Relaxed crystal structures

ZnAu2GeS4 (P-4), relaxed in r2SCAN:
{"group": "P-4", "cell": {"a": 6.148, "c": 6.144}, "sites": [["Zn", "1a", 0, 0, 0], ["Ge", "1b", 0, 0, 0.5], ["Au", "2g", 0, 0.5, 0.2599], ["S", "4h", 0.209, 0.1898, 0.2656]]}

CdAu2SiS4 (P-4), relaxed in r2SCAN:
{"group": "P-4", "cell": {"a": 6.052, "c": 6.446}, "sites": [["Cd", "1a", 0, 0, 0], ["Si", "1b", 0, 0, 0.5], ["Au", "2g", 0, 0.5, 0.2818], ["S", "4h", 0.2173, 0.1871, 0.2988]]}

CdAu2SnS4 (P-42c), relaxed in r2SCAN:
{"group": "P-42c", "cell": {"a": 6.275, "c": 10.428}, "sites": [["Cd", "2e", 0, 0, 0], ["Sn", "2b", 0.5, 0, 0.25], ["Au", "4j", 0, 0.2667, 0.25], ["S", "8n", 0.2914, 0.2374, 0.1131]]}

CdAu2SnS4 (C2/m), relaxed in r2SCAN:
{"group": "C2/m", "cell": {"a": 14.827, "b": 3.841, "c": 6.854, "beta": 101.15}, "sites": [["Sn", "2a", 0, 0, 0], ["Cd", "2d", 0, 0.5, 0.5], ["Au", "4i", 0.248, 0, 0.8029], ["S", "4i", 0.0908, 0, 0.7225], ["S", "4i", 0.5975, 0, 0.1957]]}

ZnAu2SnS4 (C2/m), relaxed in r2SCAN:
{"group": "C2/m", "cell": {"a": 14.707, "b": 3.733, "c": 6.499, "beta": 100.21}, "sites": [["Sn", "2a", 0, 0, 0], ["Zn", "2d", 0, 0.5, 0.5], ["Au", "4i", 0.2459, 0, 0.7799], ["S", "4i", 0.088, 0, 0.6988], ["S", "4i", 0.5974, 0, 0.2078]]}

CdAu2SnS4 (Pmma), relaxed in r2SCAN:
{"group": "Pmma", "cell": {"a": 14.604, "b": 3.857, "c": 6.797}, "sites": [["Sn", "2a", 0, 0, 0], ["Cd", "2d", 0, 0.5, 0.5], ["Au", "2e", 0.25, 0, 0.7209], ["Au", "2f", 0.25, 0.5, 0.1167], ["S", "4i", 0.0931, 0, 0.6862], ["S", "4j", 0.095, 0.5, 0.1586]]}

HgAu2SnS4 (C2/m), relaxed in r2SCAN:
{"group": "C2/m", "cell": {"a": 15.03, "b": 3.798, "c": 7.165, "beta": 107.85}, "sites": [["Sn", "2a", 0, 0, 0], ["Hg", "2d", 0, 0.5, 0.5], ["Au", "4i", 0.2476, 0, 0.8185], ["S", "4i", 0.0878, 0, 0.7427], ["S", "4i", 0.6034, 0, 0.2039]]}

CdAu2SnS4 (P2/c), relaxed in r2SCAN:
{"group": "P2/c", "cell": {"a": 7.719, "b": 7.928, "c": 6.615, "beta": 109.29}, "sites": [["Sn", "2e", 0, 0.8733, 0.25], ["Cd", "2e", 0, 0.3807, 0.25], ["Au", "2f", 0.5, 0.0855, 0.25], ["Au", "2f", 0.5, 0.669, 0.25], ["S", "4g", 0.1885, 0.886, 0.6543], ["S", "4g", 0.1891, 0.3599, 0.6637]]}

CdAu2SnS4 (C2/c), relaxed in HSEsol:
{"group": "C2/c", "cell": {"a": 14.94, "b": 7.692, "c": 6.661, "beta": 104.62}, "sites": [["Sn", "4e", 0, 0.8704, 0.25], ["Cd", "4e", 0, 0.381, 0.25], ["Au", "8f", 0.2484, 0.8696, 0.7214], ["S", "8f", 0.0915, 0.8814, 0.6289], ["S", "8f", 0.0961, 0.3644, 0.6482]]}

CdAu2SnS4 (P-1), relaxed in HSEsol:
{"group": "P-1", "cell": {"a": 7.579, "b": 7.795, "c": 6.59, "alpha": 89.58, "beta": 82.64, "gamma": 105.77}, "sites": [["Sn", "2i", -0.004, 0.8718, 0.2492], ["Cd", "2i", 0.0038, 0.3803, 0.2499], ["Au", "1f", 0.5, 0, 0.5], ["Au", "1h", 0.5, 0.5, 0.5], ["Au", "2i", 0.5002, 0.2064, 0.9817], ["S", "2i", 0.1852, 0.9317, 0.5512], ["S", "2i", 0.1878, 0.4156, 0.5645], ["S", "2i", 0.1891, 0.1623, 0.0516], ["S", "2i", 0.1865, 0.6905, 0.0637]]}

CdAu2SnSe4 (C2/c), relaxed in r2SCAN:
{"group": "C2/c", "cell": {"a": 15.331, "b": 7.996, "c": 7.169, "beta": 99.07}, "sites": [["Sn", "4e", 0, 0.8706, 0.25], ["Cd", "4e", 0, 0.3864, 0.25], ["Au", "8f", 0.2497, 0.8669, 0.7086], ["Se", "8f", 0.0924, 0.8741, 0.6104], ["Se", "8f", 0.1007, 0.3655, 0.6281]]}
